Relaxed structures: MoSe2 on ZrSeS

In the stack, the two sheets are strained by up to about 3% to share a cell.

The stack (Mo4S3Se11Zr3), relaxed in r2SCAN+rVV10:
21
Lattice="6.5433 0 0 -3.2717 5.6667 0 0 0 23.7312" pbc="T T F"
Se 4.363 -0.001 7.019
Se 1.089 1.89 7.018
Se -2.181 3.778 7.02
Zr 0 0 8.62
Zr 3.271 1.889 8.62
Zr 0 3.777 8.619
S 2.181 0.003 9.981
S -1.091 1.888 9.99
S 2.181 3.775 9.988
Se 0.316 2.06 13.397
Se 3.58 2.059 13.395
Se -1.327 4.886 13.405
Se 1.944 4.897 13.4
Mo 0.31 0.171 15.073
Mo 3.58 0.171 15.073
Mo -1.325 3 15.072
Mo 1.947 3.005 15.072
Se 0.311 2.059 16.745
Se 3.581 2.059 16.745
Se -1.326 4.891 16.745
Se 1.945 4.893 16.745
